Relaxed point defects in Mg3Ni5Pt (P6322)

Each is one defect in a periodic cell, named by the atoms that it adds and removes. Nearby atoms may have rearranged, and its site needn't be the most stable one. Unless it was free, the lattice is the bulk crystal's, which may come from another functional.

One Mg vacancy (Mg35Ni60Pt12, net moment 17.6 μB), relaxed in r2SCAN:
107
Lattice="8.2896 0 -8.1306 -4.1448 7.179 -8.1306 4.1448 7.179 8.1306" pbc="T T T"
Pt 4.154 7.179 -14.222
Ni 4.867 5.938 -12.197
Ni 2.705 7.181 -12.193
Ni 4.871 8.42 -12.199
Mg 6.911 2.404 -10.689
Mg 2.743 4.798 -10.682
Mg -1.354 7.172 -10.683
Mg 6.911 7.174 -10.715
Mg 2.756 9.568 -10.688
Mg 6.899 11.96 -10.69
Pt 4.135 7.181 -10.164
Mg 5.532 4.785 -9.633
Mg 5.522 9.581 -9.633
Mg 1.378 7.175 -9.452
Ni 7.576 3.58 -8.203
Ni 1.395 4.749 -8.202
Ni -0.705 5.988 -8.202
Ni 7.602 6.006 -8.207
Ni 3.433 10.76 -8.193
Ni 5.545 11.952 -8.2
Ni 7.574 1.244 -8.126
Ni 5.546 2.407 -8.055
Ni 3.449 5.926 -8.13
Ni -2.705 7.178 -8.119
Ni 5.59 7.18 -8.145
Ni -0.703 8.368 -8.073
Ni 3.448 8.433 -8.129
Ni 7.602 8.354 -8.056
Ni 1.397 9.608 -8.074
Ni 7.576 10.779 -8.054
Ni 7.573 13.114 -8.126
Ni 3.431 3.6 -8.048
Mg 5.511 4.771 -6.618
Mg 5.522 9.582 -6.616
Ni 4.141 2.399 -6.096
Pt -0.026 4.745 -6.105
Pt 8.289 4.785 -6.098
Pt 4.18 7.181 -6.105
Ni -0.016 9.6 -6.107
Ni 8.288 9.573 -6.095
Pt 4.141 11.96 -6.089
Mg -1.188 7.185 -5.657
Mg 2.659 9.425 -5.653
Mg 6.9 2.396 -5.57
Mg 2.666 4.933 -5.648
Mg 6.913 7.185 -5.572
Mg 6.909 11.956 -5.565
Ni 4.832 1.174 -4.143
Ni 2.744 2.42 -4.15
Ni 4.85 3.605 -4.149
Ni 4.857 5.932 -4.069
Ni 2.71 7.178 -4.063
Ni 0.693 8.347 -4.11
Ni 4.856 8.429 -4.067
Ni 8.977 8.352 -4.135
Ni -1.397 9.578 -4.148
Ni 6.888 9.588 -4.136
Ni 0.72 10.771 -4.147
Ni 9.001 10.78 -4.135
Ni 0.716 3.582 -3.994
Ni 9.003 3.577 -3.989
Ni -1.402 4.778 -3.992
Ni 6.888 4.769 -3.989
Ni 0.688 6.002 -3.982
Ni 8.977 6.004 -3.989
Ni 4.855 10.76 -3.992
Ni 2.745 11.946 -3.994
Ni 4.834 13.19 -3.983
Mg 2.756 4.78 -2.582
Mg 6.914 7.172 -2.559
Mg 2.765 9.583 -2.584
Pt 4.148 2.39 -2.042
Ni -0.001 4.785 -2.033
Ni 8.288 4.782 -2.029
Pt 4.145 7.178 -2.034
Pt -0.003 9.576 -2.031
Pt 8.287 9.575 -2.029
Ni 4.147 11.97 -2.032
Mg 1.385 2.402 -1.503
Mg 5.535 4.78 -1.502
Mg 1.372 7.173 -1.504
Mg 9.664 7.172 -1.503
Mg 5.523 9.583 -1.504
Mg 1.393 11.961 -1.504
Ni 1.399 4.772 -0.076
Ni 7.601 6.005 -0.07
Ni 3.427 10.749 -0.089
Ni 3.426 5.936 -0.001
Ni 5.581 7.179 0
Ni 3.425 8.42 -0.001
Ni 3.429 3.605 0.066
Ni 7.601 8.351 0.076
Ni 1.398 9.586 0.074
Mg 1.397 2.384 1.513
Mg 5.534 4.767 1.513
Mg 1.373 7.186 1.507
Mg 9.665 7.182 1.509
Mg 5.545 9.581 1.513
Mg 1.381 11.966 1.514
Pt 4.146 7.178 2.034
Mg 2.764 4.776 2.559
Mg 6.917 7.184 2.563
Mg 2.754 9.576 2.559
Ni 4.865 5.933 4.068
Ni 2.71 7.179 4.069
Ni 4.868 8.423 4.068
Pt 4.15 7.179 6.102
